Relaxed structures from a DFT study of these cases:
- HfCl4 adsorbed on a full inhibitor layer of pentanenitrile (bound by BuCN → C5H8N* + ½ H2; 2.5 per nm²) on bare Ru(0001)
- HfCl4 adsorbed on a full inhibitor layer of pentanenitrile (bound by BuCN → C5H8N* + ½ H2; 2.5 per nm²), less one molecule per cell, on bare Ru(0001)
- the reaction HfCl4 → HfCl3* + Cl* at a full inhibitor layer of pentanenitrile (bound by BuCN → C5H8N* + ½ H2; 2.5 per nm²), less one molecule per cell, on bare Ru(0001)

They can include metastable forms and reference structures, such as a clean host or a free molecule. Learned potentials proposed many of the starting structures, and made any amorphous part.

A slab (C15Cl4H24HfN3Ru100), relaxed in r2SCAN+rVV10 with the first 50 atoms held:
147
Lattice="13.485 0 0 -6.7425 11.6784 0 0 0 25" pbc="T T F"
Ru 0 1.557 6
Ru 2.697 1.557 6
Ru 5.394 1.557 6
Ru 8.091 1.557 6
Ru 10.788 1.557 6
Ru -1.349 3.893 6
Ru 1.348 3.893 6
Ru 4.045 3.893 6
Ru 6.742 3.893 6
Ru 9.439 3.893 6
Ru -2.697 6.229 6
Ru 0 6.229 6
Ru 2.697 6.229 6
Ru 5.394 6.229 6
Ru 8.091 6.229 6
Ru -4.046 8.564 6
Ru -1.349 8.564 6
Ru 1.348 8.564 6
Ru 4.045 8.564 6
Ru 6.742 8.564 6
Ru -5.394 10.9 6
Ru -2.697 10.9 6
Ru 0 10.9 6
Ru 2.697 10.9 6
Ru 5.394 10.9 6
Ru 1.348 0.779 8.126
Ru 4.045 0.779 8.126
Ru 6.742 0.779 8.126
Ru 9.439 0.779 8.126
Ru 12.136 0.779 8.126
Ru 0 3.114 8.126
Ru 2.697 3.114 8.126
Ru 5.394 3.114 8.126
Ru 8.091 3.114 8.126
Ru 10.788 3.114 8.126
Ru -1.349 5.45 8.126
Ru 1.348 5.45 8.126
Ru 4.045 5.45 8.126
Ru 6.742 5.45 8.126
Ru 9.439 5.45 8.126
Ru -2.697 7.786 8.126
Ru 0 7.786 8.126
Ru 2.697 7.786 8.126
Ru 5.394 7.786 8.126
Ru 8.091 7.786 8.126
Ru -4.046 10.121 8.126
Ru -1.349 10.121 8.126
Ru 1.348 10.121 8.126
Ru 4.045 10.121 8.126
Ru 6.742 10.121 8.126
Ru 0.001 1.554 10.233
Ru 5.383 1.551 10.218
Ru 8.088 1.556 10.213
Ru 1.366 3.885 10.239
Ru 4.043 3.898 10.231
Ru -2.695 6.226 10.248
Ru -0.009 6.23 10.213
Ru 2.727 6.23 10.221
Ru -4.048 8.567 10.249
Ru 4.056 8.573 10.242
Ru -0.027 10.889 10.24
Ru 5.394 10.894 10.235
Ru 2.691 1.564 10.251
Ru 10.786 1.561 10.259
Ru -1.344 3.887 10.265
Ru 6.751 3.898 10.251
Ru 9.445 3.895 10.275
Ru 5.413 6.231 10.252
Ru 8.09 6.215 10.271
Ru -1.347 8.571 10.28
Ru 1.348 8.554 10.262
Ru 6.737 8.58 10.265
Ru -5.407 10.904 10.266
Ru -2.677 10.889 10.271
Ru 2.693 10.896 10.253
Ru 9.446 0.741 12.292
Ru 1.32 0.812 12.283
Ru 4.072 0.78 12.286
Ru 6.771 0.757 12.301
Ru 12.132 0.76 12.287
Ru 5.38 3.108 12.257
Ru 8.05 3.081 12.324
Ru 0.029 3.155 12.337
Ru -1.392 5.398 12.342
Ru 1.43 5.411 12.288
Ru 4.04 5.404 12.266
Ru 2.679 7.733 12.347
Ru -2.713 7.803 12.286
Ru 0.026 7.75 12.331
Ru 8.057 7.784 12.275
Ru -4.027 10.128 12.303
Ru 1.35 10.102 12.297
Ru 2.713 3.059 12.37
Ru 10.827 3.088 12.36
Ru 6.731 5.443 12.363
Ru 9.459 5.497 12.352
Ru 5.372 7.765 12.354
Ru -1.274 10.086 12.414
Ru 6.819 10.133 12.399
Ru 4.101 10.185 12.38
N -0.013 6.066 13.655
C 0.286 4.786 13.924
N 3.901 7.899 13.874
C 4.517 9.052 14.038
C 7.57 1.07 14.125
H 1.392 9.964 14.247
N 7.938 2.314 14.259
H -3.817 10.128 14.26
H 4.089 1.064 14.435
C 7.44 9.792 14.444
C 2.538 2.634 14.486
H 1.72 1.898 14.611
Cl -3.705 6.436 14.609
H 7.511 8.7 14.609
C -0.853 10.099 14.553
Cl 10.93 3.034 14.835
Hf 8.671 4.115 14.834
Cl 6.481 5.363 14.811
H -1.43 10.993 14.821
H 4.68 2.667 14.937
C -4.728 10.412 14.863
H -4.78 11.502 14.901
C 3.818 1.991 14.992
C 0.597 10.361 14.96
H 6.015 11.331 15.007
H 2.797 4.709 15.087
H -0.855 7.995 15.128
H -2.455 8.721 15.105
C 7.672 0.125 15.29
C 2.163 3.849 15.338
C 0.686 4.263 15.278
C -1.409 8.915 15.331
C 6.312 10.324 15.331
C 5.109 9.404 15.374
H 0.064 3.4 15.531
H 8.687 0.211 15.697
H 0.844 9.737 15.83
H 5.378 8.46 15.865
H -4.42 10.056 15.858
H 3.724 1.657 16.038
H 0.484 5.041 16.021
H 4.309 9.856 15.972
H 6.996 0.487 16.077
H 2.375 3.606 16.391
H -1.339 9.107 16.412
H 6.689 10.43 16.36
Cl 8.575 3.976 17.204

A slab (C15Cl4H24HfN3Ru100), relaxed in r2SCAN+rVV10 with the first 50 atoms held:
147
Lattice="13.485 0 0 -6.7425 11.6784 0 0 0 25" pbc="T T F"
Ru 0 1.557 6
Ru 2.697 1.557 6
Ru 5.394 1.557 6
Ru 8.091 1.557 6
Ru 10.788 1.557 6
Ru -1.349 3.893 6
Ru 1.348 3.893 6
Ru 4.045 3.893 6
Ru 6.742 3.893 6
Ru 9.439 3.893 6
Ru -2.697 6.229 6
Ru 0 6.229 6
Ru 2.697 6.229 6
Ru 5.394 6.229 6
Ru 8.091 6.229 6
Ru -4.046 8.564 6
Ru -1.349 8.564 6
Ru 1.348 8.564 6
Ru 4.045 8.564 6
Ru 6.742 8.564 6
Ru -5.394 10.9 6
Ru -2.697 10.9 6
Ru 0 10.9 6
Ru 2.697 10.9 6
Ru 5.394 10.9 6
Ru 1.348 0.779 8.126
Ru 4.045 0.779 8.126
Ru 6.742 0.779 8.126
Ru 9.439 0.779 8.126
Ru 12.136 0.779 8.126
Ru 0 3.114 8.126
Ru 2.697 3.114 8.126
Ru 5.394 3.114 8.126
Ru 8.091 3.114 8.126
Ru 10.788 3.114 8.126
Ru -1.349 5.45 8.126
Ru 1.348 5.45 8.126
Ru 4.045 5.45 8.126
Ru 6.742 5.45 8.126
Ru 9.439 5.45 8.126
Ru -2.697 7.786 8.126
Ru 0 7.786 8.126
Ru 2.697 7.786 8.126
Ru 5.394 7.786 8.126
Ru 8.091 7.786 8.126
Ru -4.046 10.121 8.126
Ru -1.349 10.121 8.126
Ru 1.348 10.121 8.126
Ru 4.045 10.121 8.126
Ru 6.742 10.121 8.126
Ru 0.001 1.549 10.242
Ru 8.09 1.546 10.212
Ru 5.38 1.564 10.211
Ru 1.369 3.886 10.243
Ru 4.042 3.894 10.223
Ru 6.746 3.903 10.244
Ru -0.007 6.227 10.216
Ru 2.73 6.232 10.224
Ru 4.057 8.575 10.213
Ru -0.023 10.89 10.234
Ru 5.381 10.892 10.242
Ru 2.683 1.562 10.254
Ru 10.786 1.556 10.261
Ru -1.342 3.89 10.261
Ru 9.442 3.892 10.278
Ru -2.695 6.227 10.254
Ru 5.413 6.226 10.255
Ru 8.094 6.216 10.273
Ru 1.347 8.54 10.263
Ru -4.055 8.573 10.252
Ru -1.34 8.569 10.269
Ru 6.737 8.577 10.275
Ru -5.422 10.898 10.268
Ru -2.687 10.889 10.265
Ru 2.693 10.906 10.26
Ru 6.737 0.741 12.278
Ru 1.305 0.805 12.291
Ru 4.083 0.783 12.276
Ru 12.168 0.774 12.302
Ru 5.386 3.116 12.261
Ru 8.058 3.083 12.317
Ru 0.045 3.174 12.345
Ru -1.394 5.403 12.344
Ru 1.455 5.427 12.287
Ru 4.039 5.399 12.266
Ru 0.037 7.749 12.324
Ru -2.704 7.814 12.277
Ru 2.71 7.773 12.322
Ru 5.445 7.75 12.341
Ru 8.095 7.779 12.286
Ru -4.04 10.129 12.302
Ru 1.329 10.091 12.278
Ru 9.405 0.77 12.378
Ru 2.727 3.058 12.376
Ru 10.855 3.098 12.361
Ru 6.734 5.447 12.362
Ru 9.472 5.505 12.36
Ru -1.288 10.084 12.391
Ru 4.076 10.222 12.356
Ru 6.773 10.106 12.59
N -0.004 6.052 13.648
N 4.034 8.551 13.614
C 0.322 4.777 13.926
C 7.78 0.821 14.005
C 5.087 9.268 14
N 8.359 2.01 14.05
H -3.588 10.32 14.177
H 1.298 9.719 14.269
H 4.198 1.149 14.47
C 2.623 2.694 14.504
C 7.696 9.875 14.548
C -0.904 10.033 14.539
H 1.817 1.955 14.655
Cl 9.805 6.178 14.737
H 7.832 8.785 14.687
Hf 8.746 3.896 14.82
Cl 6.561 5.222 14.817
C -4.473 10.555 14.839
H 4.772 2.771 14.9
Cl 11.09 3.038 14.858
H -2.521 8.601 14.911
H -1.449 10.932 14.852
H -4.579 11.641 14.878
C 3.922 2.083 15.005
C 0.554 10.213 14.966
H 2.857 4.787 15.054
H -0.908 7.92 15.063
C -1.503 8.819 15.237
C 1.003 11.636 15.23
C 2.244 3.921 15.334
C 0.758 4.302 15.287
C 5.431 9.461 15.445
H 6.385 11.388 15.354
H 0.163 3.432 15.575
C 6.651 10.343 15.554
H 1.999 11.653 15.688
H -4.067 10.22 15.806
H 5.635 8.47 15.869
H 0.738 9.616 15.871
H 7.069 0.434 15.952
H 0.55 5.096 16.011
H 4.558 9.866 15.968
H 3.864 1.796 16.067
H -1.542 8.979 16.326
H 2.477 3.706 16.389
H 7.062 10.303 16.573
Cl 8.28 3.316 17.077

A slab (C15H24N3Ru100), relaxed in r2SCAN+rVV10 with the first 50 atoms held:
142
Lattice="13.485 0 0 -6.7425 11.6784 0 0 0 25" pbc="T T F"
Ru 0 1.557 6
Ru 2.697 1.557 6
Ru 5.394 1.557 6
Ru 8.091 1.557 6
Ru 10.788 1.557 6
Ru -1.349 3.893 6
Ru 1.348 3.893 6
Ru 4.045 3.893 6
Ru 6.742 3.893 6
Ru 9.439 3.893 6
Ru -2.697 6.229 6
Ru 0 6.229 6
Ru 2.697 6.229 6
Ru 5.394 6.229 6
Ru 8.091 6.229 6
Ru -4.046 8.564 6
Ru -1.349 8.564 6
Ru 1.348 8.564 6
Ru 4.045 8.564 6
Ru 6.742 8.564 6
Ru -5.394 10.9 6
Ru -2.697 10.9 6
Ru 0 10.9 6
Ru 2.697 10.9 6
Ru 5.394 10.9 6
Ru 1.348 0.779 8.126
Ru 4.045 0.779 8.126
Ru 6.742 0.779 8.126
Ru 9.439 0.779 8.126
Ru 12.136 0.779 8.126
Ru 0 3.114 8.126
Ru 2.697 3.114 8.126
Ru 5.394 3.114 8.126
Ru 8.091 3.114 8.126
Ru 10.788 3.114 8.126
Ru -1.349 5.45 8.126
Ru 1.348 5.45 8.126
Ru 4.045 5.45 8.126
Ru 6.742 5.45 8.126
Ru 9.439 5.45 8.126
Ru -2.697 7.786 8.126
Ru 0 7.786 8.126
Ru 2.697 7.786 8.126
Ru 5.394 7.786 8.126
Ru 8.091 7.786 8.126
Ru -4.046 10.121 8.126
Ru -1.349 10.121 8.126
Ru 1.348 10.121 8.126
Ru 4.045 10.121 8.126
Ru 6.742 10.121 8.126
Ru 0.001 1.557 10.233
Ru 5.377 1.567 10.213
Ru 8.092 1.564 10.205
Ru 1.367 3.897 10.243
Ru 4.043 3.891 10.223
Ru -0.003 6.241 10.213
Ru 2.725 6.233 10.212
Ru 5.401 6.207 10.243
Ru 1.339 8.564 10.25
Ru 4.047 8.569 10.239
Ru 6.756 8.58 10.248
Ru -0.015 10.902 10.246
Ru 5.405 10.896 10.246
Ru 2.685 1.575 10.258
Ru 10.787 1.56 10.252
Ru -1.345 3.906 10.272
Ru 6.753 3.887 10.273
Ru 9.428 3.891 10.26
Ru -2.704 6.234 10.273
Ru 8.092 6.227 10.252
Ru -4.048 8.575 10.255
Ru -1.339 8.569 10.273
Ru -5.402 10.904 10.259
Ru -2.691 10.896 10.253
Ru 2.699 10.901 10.282
Ru 1.335 0.795 12.294
Ru 4.058 0.775 12.28
Ru 6.684 0.758 12.3
Ru 12.117 0.808 12.284
Ru 5.372 3.149 12.281
Ru 10.82 3.118 12.3
Ru -0.014 3.156 12.348
Ru 1.391 5.429 12.295
Ru 4.041 5.424 12.345
Ru 6.799 5.421 12.303
Ru 9.43 5.436 12.31
Ru -2.744 7.807 12.318
Ru 0.036 7.783 12.341
Ru 5.438 7.769 12.326
Ru 8.088 7.758 12.291
Ru -4.052 10.134 12.287
Ru 1.326 10.145 12.338
Ru 4.072 10.143 12.321
Ru 9.534 0.718 12.384
Ru 2.712 3.085 12.366
Ru 8.076 3.134 12.39
Ru -1.452 5.399 12.385
Ru 2.742 7.853 12.384
Ru -1.34 10.079 12.401
Ru 6.746 10.111 12.389
N 8.136 1.476 13.642
N -0.038 6.104 13.661
N 4.023 6.864 13.787
C 7.868 0.187 13.918
C 0.182 4.795 13.896
C 4.173 8.152 13.975
H 4.127 1.217 14.532
C 2.518 2.71 14.495
H -2.986 8.485 14.489
H 1.761 1.915 14.601
C -1.305 9.921 14.571
C 6.677 9.924 14.564
H 4.71 10.886 14.654
H 7.016 8.899 14.773
H -4.803 10.767 14.829
H 4.66 2.86 14.937
H 0.736 9.23 14.853
H -1.885 10.809 14.858
H 0.619 0.252 15.034
C 3.825 2.153 15.041
H -1.417 7.784 14.978
C -2.044 8.676 15.049
H 2.622 4.788 15.143
C 0.537 4.215 15.24
C 5.282 10.102 15.183
C -5.825 10.889 15.21
C 2.034 3.887 15.35
C 4.437 8.834 15.285
C 0.059 9.991 15.271
C 0.763 11.346 15.278
H -0.044 3.302 15.405
H 3.472 9.068 15.748
H 6.865 0.425 15.75
H 4.941 8.102 15.927
H 1.677 11.283 15.882
H 0.252 4.934 16.015
H 3.743 1.891 16.108
H -2.364 8.768 16.098
H 5.395 10.486 16.208
H -0.086 9.704 16.324
H -5.787 10.746 16.302
H 2.218 3.63 16.405

A slab (C15Cl4H24HfN3Ru100), relaxed in r2SCAN+rVV10 with the first 50 atoms held:
147
Lattice="13.485 0 0 -6.7425 11.6784 0 0 0 25" pbc="T T F"
Ru 0 1.557 6
Ru 2.697 1.557 6
Ru 5.394 1.557 6
Ru 8.091 1.557 6
Ru 10.788 1.557 6
Ru -1.349 3.893 6
Ru 1.348 3.893 6
Ru 4.045 3.893 6
Ru 6.742 3.893 6
Ru 9.439 3.893 6
Ru -2.697 6.229 6
Ru 0 6.229 6
Ru 2.697 6.229 6
Ru 5.394 6.229 6
Ru 8.091 6.229 6
Ru -4.046 8.564 6
Ru -1.349 8.564 6
Ru 1.348 8.564 6
Ru 4.045 8.564 6
Ru 6.742 8.564 6
Ru -5.394 10.9 6
Ru -2.697 10.9 6
Ru 0 10.9 6
Ru 2.697 10.9 6
Ru 5.394 10.9 6
Ru 1.348 0.779 8.126
Ru 4.045 0.779 8.126
Ru 6.742 0.779 8.126
Ru 9.439 0.779 8.126
Ru 12.136 0.779 8.126
Ru 0 3.114 8.126
Ru 2.697 3.114 8.126
Ru 5.394 3.114 8.126
Ru 8.091 3.114 8.126
Ru 10.788 3.114 8.126
Ru -1.349 5.45 8.126
Ru 1.348 5.45 8.126
Ru 4.045 5.45 8.126
Ru 6.742 5.45 8.126
Ru 9.439 5.45 8.126
Ru -2.697 7.786 8.126
Ru 0 7.786 8.126
Ru 2.697 7.786 8.126
Ru 5.394 7.786 8.126
Ru 8.091 7.786 8.126
Ru -4.046 10.121 8.126
Ru -1.349 10.121 8.126
Ru 1.348 10.121 8.126
Ru 4.045 10.121 8.126
Ru 6.742 10.121 8.126
Ru 8.091 1.544 10.221
Ru 0.012 1.558 10.239
Ru 5.393 1.552 10.216
Ru 10.791 1.569 10.231
Ru 1.367 3.892 10.246
Ru 4.038 3.881 10.233
Ru -2.695 6.234 10.217
Ru -0.003 6.241 10.221
Ru 2.715 6.225 10.212
Ru 5.392 6.209 10.242
Ru -4.044 8.576 10.239
Ru -0.015 10.888 10.233
Ru 2.694 1.571 10.268
Ru -1.364 3.912 10.262
Ru 6.74 3.907 10.258
Ru 9.447 3.906 10.267
Ru 8.076 6.218 10.261
Ru -1.338 8.565 10.269
Ru 1.339 8.558 10.266
Ru 4.054 8.567 10.252
Ru 6.747 8.578 10.264
Ru -5.404 10.901 10.253
Ru -2.679 10.893 10.264
Ru 2.687 10.889 10.271
Ru 5.411 10.897 10.256
Ru 1.357 0.78 12.293
Ru 4.046 0.768 12.282
Ru 6.776 0.791 12.335
Ru 9.466 0.77 12.288
Ru 12.134 0.809 12.283
Ru 5.37 3.117 12.263
Ru 8.04 3.083 12.299
Ru 10.801 3.097 12.336
Ru 0.01 3.151 12.299
Ru 1.364 5.427 12.307
Ru 4.003 5.412 12.32
Ru -2.715 7.816 12.276
Ru 5.397 7.794 12.318
Ru 8.107 7.799 12.287
Ru 1.324 10.101 12.305
Ru 4.053 10.129 12.303
Ru -4.047 10.15 12.284
Ru 2.69 3.116 12.392
Ru -1.401 5.403 12.374
Ru 6.73 5.441 12.378
Ru 9.453 5.483 12.359
Ru 0.021 7.801 12.361
Ru 2.747 7.853 12.391
Ru -1.336 10.141 12.386
Ru 6.727 10.127 12.387
N -0.034 6.204 13.681
N 3.944 6.819 13.785
C 0.083 4.893 13.909
C 4.207 8.07 14.016
C 7.371 1.282 14.202
Cl 10.904 1.602 14.279
N 7.811 2.499 14.332
Cl -4.058 7.028 14.317
H 0.976 10.154 14.396
C -1.233 10.477 14.532
H 4.441 1.805 14.635
C 2.563 2.933 14.569
Hf 8.647 4.31 14.641
C 6.574 10.084 14.569
H 4.472 10.736 14.562
H 1.965 2.024 14.729
H -1.713 11.458 14.658
H 7.044 9.128 14.834
H -5.044 11.195 14.828
H 0.237 0.517 14.926
H 4.625 3.536 14.954
Cl 6.561 5.492 14.951
H -3.098 9.481 15.046
C 3.965 2.674 15.109
C 0.195 10.604 15.071
C 0.396 4.233 15.218
H 2.417 5.007 15.211
H -1.67 8.46 15.241
C 5.154 10.097 15.153
C -6.085 11.213 15.174
H -0.106 3.261 15.271
C 4.489 8.741 15.318
C -2.046 9.481 15.344
C 7.349 0.353 15.389
C 1.911 4.05 15.389
H 8.347 0.387 15.844
H 5.122 8.063 15.903
H 3.54 8.851 15.857
H -0.012 4.852 16.024
H 0.303 9.993 15.977
H 6.657 0.779 16.129
H 5.178 10.582 16.139
H 3.95 2.473 16.192
H -6.062 11.145 16.273
H -2.009 9.744 16.412
H 2.077 3.81 16.451
Cl 10.107 4.247 16.507

A slab (C15Cl4H24HfN3Ru100), relaxed in r2SCAN+rVV10 with the first 50 atoms held:
147
Lattice="13.485 0 0 -6.7425 11.6784 0 0 0 25" pbc="T T F"
Ru 0 1.557 6
Ru 2.697 1.557 6
Ru 5.394 1.557 6
Ru 8.091 1.557 6
Ru 10.788 1.557 6
Ru -1.349 3.893 6
Ru 1.348 3.893 6
Ru 4.045 3.893 6
Ru 6.742 3.893 6
Ru 9.439 3.893 6
Ru -2.697 6.229 6
Ru 0 6.229 6
Ru 2.697 6.229 6
Ru 5.394 6.229 6
Ru 8.091 6.229 6
Ru -4.046 8.564 6
Ru -1.349 8.564 6
Ru 1.348 8.564 6
Ru 4.045 8.564 6
Ru 6.742 8.564 6
Ru -5.394 10.9 6
Ru -2.697 10.9 6
Ru 0 10.9 6
Ru 2.697 10.9 6
Ru 5.394 10.9 6
Ru 1.348 0.779 8.126
Ru 4.045 0.779 8.126
Ru 6.742 0.779 8.126
Ru 9.439 0.779 8.126
Ru 12.136 0.779 8.126
Ru 0 3.114 8.126
Ru 2.697 3.114 8.126
Ru 5.394 3.114 8.126
Ru 8.091 3.114 8.126
Ru 10.788 3.114 8.126
Ru -1.349 5.45 8.126
Ru 1.348 5.45 8.126
Ru 4.045 5.45 8.126
Ru 6.742 5.45 8.126
Ru 9.439 5.45 8.126
Ru -2.697 7.786 8.126
Ru 0 7.786 8.126
Ru 2.697 7.786 8.126
Ru 5.394 7.786 8.126
Ru 8.091 7.786 8.126
Ru -4.046 10.121 8.126
Ru -1.349 10.121 8.126
Ru 1.348 10.121 8.126
Ru 4.045 10.121 8.126
Ru 6.742 10.121 8.126
Ru 8.088 1.544 10.219
Ru 0.013 1.559 10.249
Ru 5.394 1.552 10.229
Ru 10.791 1.573 10.235
Ru 1.367 3.892 10.248
Ru 4.031 3.882 10.243
Ru -2.694 6.234 10.207
Ru -0.002 6.243 10.217
Ru 2.713 6.225 10.218
Ru 5.391 6.209 10.243
Ru -4.039 8.569 10.241
Ru -0.004 10.882 10.222
Ru 2.697 1.571 10.281
Ru -1.366 3.913 10.258
Ru 6.74 3.908 10.263
Ru 9.447 3.911 10.264
Ru 8.076 6.218 10.26
Ru -1.328 8.562 10.262
Ru 1.34 8.564 10.262
Ru 4.055 8.567 10.252
Ru 6.751 8.579 10.261
Ru -5.403 10.902 10.258
Ru -2.665 10.895 10.257
Ru 2.686 10.89 10.258
Ru 5.411 10.9 10.257
Ru 1.337 0.789 12.303
Ru 4.064 0.75 12.314
Ru 6.795 0.795 12.345
Ru 9.461 0.771 12.278
Ru 12.124 0.814 12.283
Ru 0.009 3.146 12.294
Ru 5.363 3.124 12.275
Ru 8.05 3.085 12.295
Ru 10.796 3.103 12.333
Ru 1.342 5.445 12.311
Ru 4.005 5.427 12.322
Ru -2.698 7.802 12.265
Ru 5.41 7.801 12.314
Ru 8.106 7.794 12.279
Ru -4.042 10.132 12.281
Ru 1.325 10.099 12.294
Ru 4.036 10.134 12.299
Ru 2.677 3.154 12.403
Ru -1.389 5.412 12.368
Ru 6.736 5.452 12.376
Ru 9.458 5.491 12.356
Ru 0.024 7.842 12.377
Ru 2.745 7.865 12.401
Ru -1.366 10.18 12.38
Ru 6.71 10.152 12.379
N -0.03 6.257 13.695
N 3.949 6.84 13.79
C 0.012 4.944 13.911
C 4.26 8.085 14.013
C 7.115 1.415 14.225
H 4.378 0.407 14.259
Cl 10.788 1.618 14.276
N 7.729 2.554 14.336
Cl -3.972 7.026 14.318
H -4.027 10.034 14.317
C -1.982 11.006 14.289
H 1.383 0.135 14.539
H 4.778 2.657 14.498
C 6.539 10.278 14.55
C 2.635 3.18 14.596
Hf 8.68 4.307 14.641
H 4.404 10.755 14.624
H 2.225 2.183 14.805
Cl 6.652 5.586 14.946
H 7.143 9.416 14.865
C -3.107 10.205 14.933
H -0.024 10.293 14.919
H -0.228 0.737 14.974
C 4.068 3.253 15.099
H 4.424 4.283 15.104
C -6.299 11.56 15.066
H -0.104 3.231 15.18
C 0.315 4.243 15.197
H -2.755 9.215 15.22
C 5.142 10.144 15.172
H 2.242 5.2 15.269
C 4.57 8.744 15.315
C -0.768 11.028 15.251
C 1.831 4.194 15.416
C 6.65 0.695 15.462
H 5.273 8.088 15.844
H -3.497 10.713 15.827
H 3.649 8.778 15.908
H 5.975 1.378 15.993
H -0.178 4.782 16.013
H 7.525 0.574 16.113
H 4.158 2.872 16.13
H -6.024 11.477 16.129
H 5.164 10.592 16.177
H -1.111 10.68 16.235
H 1.996 3.952 16.478
Cl 10.086 4.233 16.55
